Relaxed structures: P63/mmc Ta3AlC2(0001) on Fddd TiSi2(010)

7 cells of Ta3AlC2(0001) on 3 of TiSi2(010), with [41-50] along [30-1]; the film is strained by +4.4% and +1.5% in the plane and −2.7% along its normal. The learned potential PET-MAD placed the film on the substrate, for up to three pairs of terminations. DFT then relaxed up to 6 Å on each side of the interface, with the rest of the substrate held and the rest of the film rigid, and the same atoms of each slab alone.

The interface (14 Al, 28 C, 36 Si, 42 Ta and 18 Ti atoms), relaxed in r2SCAN+rVV10:
138
Lattice="7.1659 4.2541 0 -7.1659 4.2541 0 0 0 43.2" pbc="T T F"
Si -1.204 2.115 6.851
Si -3.593 6.37 6.851
Si 1.184 6.37 6.851
Ti -7.161 4.252 7.385
Ti -2.383 4.252 7.385
Ti 2.394 4.252 7.385
Si -3.583 2.13 8.127
Si 1.194 2.13 8.127
Si -1.194 6.384 8.127
Si -4.775 4.255 8.531
Si 0.002 4.255 8.531
Si 4.779 4.255 8.531
Ti -1.197 2.128 9.459
Ti 3.581 2.128 9.459
Ti 1.192 6.383 9.459
Si -0.001 0.001 10.142
Si -2.389 4.255 10.142
Si 2.388 4.255 10.142
Si 1.191 2.126 10.699
Si -1.198 6.38 10.699
Si 3.579 6.38 10.699
Ti -4.777 4.255 11.432
Ti 0 4.255 11.432
Ti 4.777 4.255 11.432
Si -1.194 2.127 12.156
Si 3.583 2.127 12.156
Si 1.194 6.381 12.156
Si 0 0 12.778
Si -2.389 4.254 12.778
Si 2.389 4.254 12.778
Ti -3.585 2.136 13.534
Ti -1.198 6.394 13.528
Ti 1.196 2.108 13.559
Si 0.005 4.284 14.132
Si 4.769 4.257 14.224
Si -4.774 4.24 14.269
Si -1.21 2.133 14.835
Si -3.578 6.344 14.816
Si 1.211 6.413 14.857
Ti -0.033 0.023 15.522
Ti 2.398 4.222 15.505
Ti -2.369 4.254 15.636
Si 3.556 6.295 16.203
Si -1.271 6.557 16.226
Si 1.348 1.99 16.308
Si 0.152 4.077 16.516
Si 4.685 4.357 17.243
Ti -3.447 6.264 17.565
Ti 1.136 6.281 17.592
Ti -1.297 2.327 17.656
Si -3.88 3.655 17.884
Si 0.493 0.358 18.001
Si 2.247 3.932 18.102
Si -1.242 5.045 18.078
Ta 0.611 4.577 20.016
Ta 3.71 5.155 19.96
Ta -1.444 6.915 20.018
Ta 2.587 2.159 20.088
Ta -5.531 3.373 20.061
Ta -2.468 3.903 20.082
Ta -0.411 1.485 20.17
C 3.993 3.35 21.233
C -2.157 2.111 21.295
C 0.912 2.765 21.294
C -4.194 4.571 21.293
C -1.126 5.205 21.286
C 1.967 5.775 21.253
C -0.1 8.172 21.291
Ta -0.79 3.375 22.546
Ta 5.335 4.558 22.549
Ta 1.258 0.905 22.627
Ta -3.851 2.734 22.565
Ta 2.287 3.97 22.555
Ta -2.842 5.791 22.56
Ta 0.238 6.403 22.575
C -0.461 1.536 23.868
C 2.617 2.149 23.867
C -5.565 3.352 23.869
C -2.499 3.97 23.86
C 0.572 4.574 23.863
C 3.643 5.174 23.863
C -1.471 6.999 23.86
Ta -2.162 2.154 25.077
Ta 0.909 2.761 25.077
Ta 3.98 3.369 25.077
Ta -4.21 4.585 25.077
Ta -1.139 5.192 25.077
Ta 1.932 5.8 25.077
Ta -0.115 8.231 25.077
Al 1.244 0.946 27.256
Al -3.874 2.769 27.256
Al -0.803 3.377 27.256
Al 2.268 3.985 27.256
Al 5.339 4.593 27.256
Al -2.851 5.808 27.256
Al 0.22 6.416 27.256
Ta -2.164 2.151 29.439
Ta 0.907 2.759 29.439
Ta 3.978 3.367 29.439
Ta -4.212 4.582 29.439
Ta -1.141 5.19 29.439
Ta 1.93 5.798 29.439
Ta -0.117 8.228 29.439
C -0.451 1.533 30.633
C 2.62 2.14 30.633
C -5.57 3.356 30.633
C -2.499 3.964 30.633
C 0.572 4.571 30.633
C 3.643 5.179 30.633
C -1.475 7.002 30.633
Ta 1.259 0.919 31.917
Ta -3.86 2.743 31.917
Ta -0.789 3.35 31.917
Ta 2.282 3.958 31.917
Ta 5.354 4.566 31.917
Ta -2.836 5.781 31.917
Ta 0.235 6.389 31.917
C -2.149 2.129 33.206
C 0.922 2.737 33.206
C 3.993 3.345 33.206
C -4.196 4.56 33.206
C -1.125 5.168 33.206
C 1.946 5.776 33.206
C -0.102 8.206 33.206
Ta -0.437 1.513 34.394
Ta 2.634 2.121 34.394
Ta -5.555 3.336 34.394
Ta -2.484 3.944 34.394
Ta 0.587 4.552 34.394
Ta 3.658 5.16 34.394
Ta -1.46 6.983 34.394
Al 1.267 0.904 36.543
Al -3.852 2.727 36.543
Al -0.781 3.335 36.543
Al 2.291 3.943 36.543
Al 5.362 4.55 36.543
Al -2.828 5.766 36.543
Al 0.243 6.374 36.543

The strained slab of P63/mmc Ta3AlC2(0001) alone (14 Al, 28 C and 42 Ta atoms), relaxed in r2SCAN+rVV10:
84
Lattice="7.1659 4.2541 0 -7.1659 4.2541 0 0 0 30.24" pbc="T T F"
Ta -0.423 1.77 6.946
Ta 2.648 2.377 6.946
Ta -5.541 3.593 6.946
Ta -2.47 4.2 6.946
Ta 0.601 4.808 6.946
Ta 3.672 5.416 6.946
Ta -1.447 7.239 6.946
C -2.13 2.389 8.054
C 0.941 2.997 8.054
C 4.013 3.605 8.054
C 7.084 4.212 8.054
C -4.177 4.82 8.054
C -1.106 5.428 8.054
C 1.965 6.035 8.054
Ta 1.279 1.178 9.379
Ta -3.839 3.002 9.379
Ta -0.768 3.61 9.379
Ta 2.303 4.217 9.379
Ta 5.375 4.825 9.379
Ta -2.815 6.04 9.379
Ta 0.256 6.648 9.379
C -0.431 1.79 10.683
C 2.64 2.397 10.683
C -5.55 3.613 10.683
C -2.479 4.221 10.683
C 0.593 4.828 10.683
C 3.664 5.436 10.683
C -1.455 7.259 10.683
Ta -2.137 2.416 11.858
Ta 0.934 3.023 11.858
Ta 4.005 3.631 11.858
Ta 7.076 4.239 11.858
Ta -4.184 4.846 11.858
Ta -1.113 5.454 11.858
Ta 1.958 6.062 11.858
Al 1.269 1.208 14.037
Al -3.849 3.031 14.037
Al -0.778 3.639 14.037
Al 2.293 4.247 14.037
Al 5.364 4.854 14.037
Al -2.825 6.07 14.037
Al 0.246 6.678 14.037
Ta -2.139 2.413 16.22
Ta 0.932 3.021 16.22
Ta 4.003 3.628 16.22
Ta 7.074 4.236 16.22
Ta -4.186 4.844 16.22
Ta -1.115 5.452 16.22
Ta 1.956 6.059 16.22
C -0.426 1.795 17.413
C 2.645 2.402 17.413
C -5.545 3.618 17.413
C -2.473 4.226 17.413
C 0.598 4.833 17.413
C 3.669 5.441 17.413
C -1.45 7.264 17.413
Ta 1.284 1.181 18.697
Ta -3.834 3.004 18.697
Ta -0.763 3.612 18.697
Ta 2.308 4.22 18.697
Ta 5.379 4.827 18.697
Ta -2.811 6.043 18.697
Ta 0.26 6.651 18.697
C -2.124 2.391 19.986
C 0.947 2.999 19.986
C 4.019 3.606 19.986
C 7.09 4.214 19.986
C -4.171 4.822 19.986
C -1.1 5.43 19.986
C 1.971 6.037 19.986
Ta -0.411 1.775 21.174
Ta 2.66 2.383 21.174
Ta -5.53 3.598 21.174
Ta -2.459 4.206 21.174
Ta 0.612 4.814 21.174
Ta 3.683 5.421 21.174
Ta -1.435 7.245 21.174
Al 1.292 1.166 23.323
Al -3.826 2.989 23.323
Al -0.755 3.597 23.323
Al 2.316 4.205 23.323
Al 5.387 4.812 23.323
Al -2.803 6.028 23.323
Al 0.269 6.635 23.323
